Relaxed structures: La2Ni3IrGe4

In La2Ni3IrGe4, one Ge atom in 12 (next to 2 Ir and 2 Ni) was replaced by As or In. All runs used one cell of 30 atoms, in which the atoms and the lattice relaxed.

La2Ni3IrGe4 (Cmm2), relaxed in r2SCAN:
{"group": "Cmm2", "cell": {"a": 5.998, "b": 6.031, "c": 9.736}, "sites": [["Ge", "2a", 0, 0, 0.6318], ["Ge", "2b", 0, 0.5, 0.8692], ["Ge", "4c", 0.25, 0.25, 0.2627], ["Ir", "2b", 0, 0.5, 0.1265], ["La", "2a", 0, 0, 0.0006], ["La", "2b", 0, 0.5, 0.5042], ["Ni", "2a", 0, 0, 0.3813], ["Ni", "4c", 0.25, 0.25, 0.7506]]}

La2Ni3IrGe4 (Cmm2), relaxed in PBEsol:
{"group": "Cmm2", "cell": {"a": 5.952, "b": 5.983, "c": 9.662}, "sites": [["Ge", "2a", 0, 0, 0.6308], ["Ge", "2b", 0, 0.5, 0.8687], ["Ge", "4c", 0.25, 0.25, 0.2636], ["Ir", "2b", 0, 0.5, 0.1254], ["La", "2a", 0, 0, 0.0001], ["La", "2b", 0, 0.5, 0.5048], ["Ni", "2a", 0, 0, 0.3828], ["Ni", "4c", 0.25, 0.25, 0.7503]]}

La2Ni3IrGe4 (Cmm2), relaxed in HSE06:
{"group": "Cmm2", "cell": {"a": 6.066, "b": 6.073, "c": 9.507}, "sites": [["Ge", "2a", 0, 0, 0.637], ["Ge", "2b", 0, 0.5, 0.8654], ["Ge", "4c", 0.25, 0.25, 0.2615], ["Ir", "2b", 0, 0.5, 0.1266], ["La", "2a", 0, 0, 0.0013], ["La", "2b", 0, 0.5, 0.5045], ["Ni", "2a", 0, 0, 0.3807], ["Ni", "4c", 0.25, 0.25, 0.7509]]}

As substituting for Ge (next to 2 Ir and 2 Ni) in La2Ni3IrGe4 (Cmm2), 1 in 12, relaxed in r2SCAN:
30
Lattice="4.2732 -4.29 0 -8.5048 -4.2486 0 0 0 -9.6787" pbc="T T T"
La 0.014 -4.276 -9.659
Ge -6.354 -6.383 -8.434
Ge -2.123 -6.418 -8.434
Ge -2.123 -2.131 -8.375
Ni -4.239 -6.4 -7.267
Ni -6.375 -4.255 -7.268
Ni -2.138 -4.296 -7.262
Ni 2.165 -4.256 -7.262
Ni -4.28 -2.144 -7.263
Ni 0.034 -2.118 -7.263
Ge -4.221 -8.527 -6.106
Ge -4.256 -4.274 -6.106
Ge 0.014 -4.276 -6.144
La -2.109 -6.406 -4.872
La -2.123 -2.131 -4.901
La 2.136 -2.147 -4.872
Ni 0.014 -4.276 -3.714
Ni -4.251 -4.244 -3.652
Ni 0.006 -0.019 -3.652
Ge -4.239 -6.4 -2.548
Ge 0.056 -6.373 -2.542
As -6.375 -4.255 -2.544
Ge -2.106 -4.258 -2.534
Ge 2.134 -4.295 -2.534
Ge -0.029 -2.179 -2.542
Ir -2.095 -6.408 -1.264
Ir 2.123 -2.145 -1.264
Ir -2.123 -2.131 -1.193
La -4.242 -4.262 -0.022
La 4.269 -4.291 -0.022

As substituting for Ge (next to 2 Ir and 2 Ni) in La2Ni3IrGe4 (Cmm2), 1 in 12, relaxed in PBEsol:
30
Lattice="4.2415 -4.2571 0 -8.4378 -4.2121 0 0 0 -9.6033" pbc="T T T"
La 0.015 -4.242 -9.581
Ge -2.104 -6.365 -8.363
Ge -6.304 -6.331 -8.363
Ge -2.106 -2.114 -8.306
Ni -4.204 -6.348 -7.206
Ni -2.12 -4.258 -7.203
Ni -6.325 -4.22 -7.208
Ni 2.15 -4.226 -7.203
Ni -4.244 -2.128 -7.203
Ni 0.033 -2.1 -7.203
Ge 0.015 -4.242 -6.088
Ge -4.187 -8.457 -6.047
Ge -4.221 -4.239 -6.047
La -2.106 -2.114 -4.866
La -2.09 -6.356 -4.84
La 2.12 -2.128 -4.84
Ni 0.015 -4.242 -3.699
Ni -4.218 -4.211 -3.641
Ni 0.007 -0.016 -3.641
Ge -4.204 -6.348 -2.535
Ge 0.054 -6.327 -2.531
Ge 2.12 -4.259 -2.521
As -6.325 -4.22 -2.532
Ge -2.09 -4.226 -2.521
Ge -0.024 -2.157 -2.531
Ir -2.078 -6.36 -1.241
Ir -2.106 -2.114 -1.177
Ir 2.108 -2.124 -1.241
La 4.236 -4.259 -0.015
La -4.206 -4.226 -0.015

As substituting for Ge (next to 2 Ir and 2 Ni) in La2Ni3IrGe4 (Cmm2), 1 in 12, relaxed in HSE06:
30
Lattice="4.2812 -4.2976 0 -8.5718 -4.307 0 0 0 -9.5054" pbc="T T T"
La -0.003 -4.301 -9.491
Ge -2.174 -6.477 -8.261
Ge -6.404 -6.432 -8.261
Ge -2.144 -2.152 -8.18
Ni -4.289 -6.454 -7.137
Ni -6.43 -4.305 -7.137
Ni -2.184 -4.346 -7.134
Ni 2.178 -4.255 -7.134
Ni -4.327 -2.191 -7.136
Ni 0.04 -2.113 -7.136
Ge -0.003 -4.301 -6.101
Ge -4.268 -8.579 -6.03
Ge -4.31 -4.329 -6.03
La -2.145 -6.452 -4.776
La -2.144 -2.152 -4.812
La 2.138 -2.15 -4.776
Ni -0.003 -4.301 -3.656
Ni -4.295 -4.283 -3.568
Ni 0.008 -0.021 -3.568
Ge -4.289 -6.454 -2.495
Ge 0.036 -6.406 -2.488
As -6.43 -4.305 -2.491
Ge -2.13 -4.286 -2.48
Ge 2.123 -4.315 -2.48
Ge -0.042 -2.195 -2.488
Ir -2.13 -6.455 -1.251
Ir 2.124 -2.147 -1.251
Ir -2.144 -2.152 -1.157
La -4.286 -4.306 -0.036
La 4.279 -4.295 -0.036

In substituting for Ge (next to 2 Ir and 2 Ni) in La2Ni3IrGe4 (Cmm2), 1 in 12, relaxed in r2SCAN:
30
Lattice="4.2714 -4.2645 0 -8.5328 -4.2545 0 0 0 -9.8085" pbc="T T T"
La 0.003 -4.261 -9.802
La -4.26 -4.247 -9.765
La -0.004 -0.011 -9.765
Ge -2.132 -2.129 -8.563
Ge -2.111 -6.387 -8.48
Ge 2.118 -2.136 -8.48
Ni -6.399 -4.256 -7.353
Ni 2.137 -4.29 -7.368
Ni -2.13 -4.232 -7.368
Ni -4.227 -2.111 -7.363
Ni -0.037 -2.147 -7.363
Ni -4.263 -6.388 -7.348
Ge 0.003 -4.261 -6.195
Ge -4.272 -4.238 -6.209
Ge 0.007 -0.02 -6.209
La -2.133 -6.34 -5.005
La 2.14 -2.182 -5.005
La -2.132 -2.129 -4.949
Ni -4.16 -4.258 -3.81
Ni 0.003 -4.261 -3.753
Ni 4.166 -4.265 -3.81
Ge -4.263 -6.388 -2.571
Ge -0.033 -6.395 -2.568
In -6.399 -4.256 -2.581
Ge 2.109 -4.288 -2.601
Ge -2.102 -4.234 -2.601
Ge 0.04 -2.128 -2.568
Ir -2.132 -2.129 -1.272
Ir -2.158 -6.258 -1.15
Ir 2.165 -2.265 -1.15

In substituting for Ge (next to 2 Ir and 2 Ni) in La2Ni3IrGe4 (Cmm2), 1 in 12, relaxed in PBEsol:
30
Lattice="4.2404 -4.2322 0 -8.4651 -4.2166 0 0 0 -9.7347" pbc="T T T"
La -4.229 -4.212 -9.691
La 0.005 -4.227 -9.721
La -0.001 -0.01 -9.691
Ge -2.115 -2.111 -8.492
Ge -2.095 -6.336 -8.41
Ge 2.105 -2.118 -8.41
Ni -4.227 -6.335 -7.292
Ni 2.129 -4.256 -7.308
Ni -6.348 -4.219 -7.295
Ni -2.118 -4.198 -7.308
Ni -4.197 -2.098 -7.306
Ni -0.033 -2.124 -7.306
Ge -4.242 -4.206 -6.151
Ge 0.012 -0.016 -6.151
Ge 0.005 -4.227 -6.149
La -2.113 -6.29 -4.969
La 2.124 -2.164 -4.969
La -2.115 -2.111 -4.923
Ni -4.126 -4.22 -3.785
Ni 4.136 -4.234 -3.785
Ni 0.005 -4.227 -3.749
Ge -4.227 -6.335 -2.56
Ge -0.026 -6.34 -2.557
Ge 2.09 -4.258 -2.592
In -6.348 -4.219 -2.562
Ge -2.08 -4.196 -2.592
Ge 0.037 -2.114 -2.557
Ir -2.115 -2.111 -1.248
Ir -2.137 -6.2 -1.135
Ir 2.147 -2.254 -1.135

In substituting for Ge (next to 2 Ir and 2 Ni) in La2Ni3IrGe4 (Cmm2), 1 in 12, relaxed in HSE06:
30
Lattice="4.3005 -4.3051 0 -8.6223 -4.3265 0 0 0 -9.5556" pbc="T T T"
La -4.302 -4.302 -9.516
La -0.013 -0.017 -9.516
Ge -2.157 -2.16 -8.311
Ge -2.141 -6.466 -8.228
Ge 2.127 -2.159 -8.228
Ni -4.318 -6.476 -7.17
Ni 0.026 -6.447 -7.172
Ni -6.469 -4.323 -7.164
Ni -2.155 -4.287 -7.182
Ni 2.141 -4.337 -7.182
Ni -0.041 -2.178 -7.172
Ge -4.319 -4.295 -6.101
Ge -0.007 -4.312 -6.074
Ge 0.004 -0.025 -6.101
La -2.169 -6.408 -4.879
La 2.154 -2.217 -4.879
La -2.157 -2.16 -4.825
Ni -4.209 -4.318 -3.715
Ni 4.195 -4.306 -3.715
Ni -0.007 -4.312 -3.639
Ge -4.318 -6.476 -2.489
Ge -0.049 -6.474 -2.489
In -6.469 -4.323 -2.514
Ge -2.139 -4.292 -2.514
Ge 2.125 -4.332 -2.514
Ge 0.034 -2.15 -2.489
Ir -2.157 -2.16 -1.243
Ir -2.191 -6.352 -1.121
Ir 2.177 -2.272 -1.121
La -0.007 -4.312 -0.005
